Relaxed crystal structures

Sr4SnTeSe (I212121), relaxed in r2SCAN+rVV10:
{"group": "I2_12_12_1", "cell": {"a": 9.95, "b": 9.754, "c": 9.888}, "sites": [["Sr", "8d", 0.0644, 0.0658, 0.0688], ["Sr", "8d", 0.3215, 0.3065, 0.3249], ["Se", "4a", 0.4041, 0, 0.25], ["Te", "4b", 0.25, 0.3591, 0], ["Sn", "4c", 0, 0.25, 0.3712]]}

Sr3Sn4Se (I4/mcm), relaxed in r2SCAN+rVV10:
{"group": "I4/mcm", "cell": {"a": 8.803, "c": 12.476}, "sites": [["Sr", "4a", 0, 0, 0.25], ["Sr", "8h", 0.6683, 0.1683, 0], ["Se", "4c", 0, 0, 0], ["Sn", "16l", 0.1413, 0.6413, 0.1896]]}

Ba3SnSi3Se (Cc), relaxed in r2SCAN+rVV10:
{"group": "Ia", "cell": {"a": 8.839, "b": 8.866, "c": 12.863, "beta": 91.34}, "sites": [["Ba", "4a", 0, 0.7687, 0.25], ["Ba", "4a", 0.67, 0.9319, -0.0078], ["Ba", "4a", 0.3112, 0.5727, -0.0031], ["Se", "4a", -0.0114, 0.7503, -0.0003], ["Sn", "4a", 0.1118, 0.3688, 0.1901], ["Si", "4a", 0.8929, 0.1489, 0.1868], ["Si", "4a", 0.0834, 0.1437, 0.3218], ["Si", "4a", 0.8848, 0.3396, 0.3178]]}

Ba3SnSi3Se (R3c), relaxed in r2SCAN+rVV10:
{"group": "R3c", "cell": {"a": 8.823, "c": 23.219}, "sites": [["Ba", "18b", 0.4257, -0.0024, 0.25], ["Se", "6a", 0, 0, -0.0005], ["Sn", "6a", 0, 0, 0.3112], ["Si", "18b", 0.8479, 0.0105, 0.2139]]}

Ba3SnSi3Se (Pnma), relaxed in r2SCAN+rVV10:
{"group": "Pnma", "cell": {"a": 12.619, "b": 9.184, "c": 8.915}, "sites": [["Ba", "4c", 0.0046, 0.25, 0.6564], ["Ba", "8d", 0.1985, 0.0041, 0.0115], ["Se", "4c", 0.2568, 0.25, 0.7605], ["Sn", "4c", 0.1354, 0.25, 0.3039], ["Si", "4c", -0.0027, 0.25, 0.0769], ["Si", "8d", 0.9446, 0.1199, 0.2969]]}

Ba3SnSi3Se (Cmce), no spin, relaxed in r2SCAN+rVV10:
{"group": "Cmce", "cell": {"a": 12.515, "b": 12.855, "c": 12.533}, "sites": [["Ba", "8d", 0.1832, 0, 0], ["Ba", "8e", 0.25, 0.2477, 0.25], ["Ba", "8f", 0, 0.0145, 0.6762], ["Sn", "8f", 0, 0.1878, 0.1176], ["Si", "8f", 0, 0.1856, 0.898], ["Si", "16g", 0.0983, 0.1817, 0.487], ["Se", "8e", 0.25, 0.4963, 0.25]]}

K3NaSn2Se (Fd-3m), relaxed in r2SCAN+rVV10:
{"group": "Fd-3m", "origin": 2, "cell": {"a": 16.131}, "sites": [["K", "48f", 0.3257, 0.125, 0.125], ["Na", "16d", 0.5, 0.5, 0.5], ["Sn", "32e", 0.3094, 0.3094, 0.3094], ["Se", "16c", 0, 0, 0]]}

Ra3SnSi3Se (Cc), relaxed in r2SCAN+rVV10:
{"group": "Ia", "cell": {"a": 9.072, "b": 9.107, "c": 13.195, "beta": 91.37}, "sites": [["Ra", "4a", 0, 0.7691, 0.25], ["Ra", "4a", 0.6695, 0.9318, -0.0084], ["Ra", "4a", 0.3094, 0.5715, -0.0007], ["Se", "4a", -0.0122, 0.7504, -0.0002], ["Sn", "4a", 0.1082, 0.3639, 0.1922], ["Si", "4a", 0.8958, 0.1505, 0.1873], ["Si", "4a", 0.0786, 0.1446, 0.321], ["Si", "4a", 0.8858, 0.3345, 0.3164]]}

Ca4SnSe5 (I4/m), relaxed in r2SCAN+rVV10:
{"group": "I4/m", "cell": {"a": 9.396, "c": 5.93}, "sites": [["Sn", "2a", 0, 0, 0], ["Ca", "8h", 0.2001, 0.3974, 0], ["Se", "2b", 0, 0, 0.5], ["Se", "8h", 0.304, 0.1018, 0]]}

Ra3SnSi3Se (C2/m), relaxed in r2SCAN+rVV10:
{"group": "C2/m", "cell": {"a": 12.912, "b": 12.787, "c": 9.365, "beta": 135.33}, "sites": [["Ra", "4h", 0, 0.2337, 0.5], ["Ra", "4i", 0.3283, 0, 0.0097], ["Ra", "4g", 0, 0.1836, 0], ["Se", "4e", 0.25, 0.25, 0], ["Sn", "4i", 0.3078, 0, 0.3856], ["Si", "4i", 0.0864, 0, 0.3705], ["Si", "8j", 0.307, 0.0961, 0.6349]]}

Ra3SnSi3Se (Pnma), relaxed in r2SCAN+rVV10:
{"group": "Pnma", "cell": {"a": 12.888, "b": 9.374, "c": 9.222}, "sites": [["Ra", "4c", 0.0084, 0.25, 0.6514], ["Ra", "8d", 0.2148, 0.0041, 0.0086], ["Se", "4c", 0.2598, 0.25, 0.7571], ["Sn", "4c", -0.0006, 0.25, 0.0594], ["Si", "4c", 0.1186, 0.25, 0.2976], ["Si", "8d", 0.9546, 0.1213, 0.306]]}

Ra3SnSi3Se (Cm), relaxed in r2SCAN+rVV10:
{"group": "Cm", "cell": {"a": 12.851, "b": 12.815, "c": 13.187, "beta": 90.78}, "sites": [["Ra", "2a", 0, 0, 0], ["Ra", "2a", 0.1305, 0, 0.5191], ["Ra", "2a", 0.4843, 0, 0.5152], ["Ra", "2a", 0.6366, 0, 0.0024], ["Ra", "4b", 0.0641, 0.2522, 0.762], ["Ra", "4b", 0.0692, 0.2359, 0.2644], ["Ra", "4b", 0.3131, 0.3179, 0.5181], ["Ra", "4b", 0.3158, 0.1771, 0.0043], ["Sn", "2a", 0.4322, 0, 0.206], ["Sn", "2a", 0.6952, 0, 0.3341], ["Sn", "4b", 0.3201, 0.3844, 0.1966], ["Si", "2a", 0.2173, 0, 0.2], ["Si", "2a", 0.2181, 0, 0.8233], ["Si", "2a", 0.4101, 0, 0.824], ["Si", "2a", 0.7177, 0, 0.6995], ["Si", "2a", 0.9095, 0, 0.7009], ["Si", "2a", 0.9119, 0, 0.3396], ["Si", "4b", 0.3047, 0.0962, 0.3317], ["Si", "4b", 0.3128, 0.0963, 0.7006], ["Si", "4b", 0.3145, 0.4039, 0.8243], ["Se", "4b", 0.0619, 0.2512, 0.5148], ["Se", "4b", 0.0664, 0.2503, 0.0109]]}
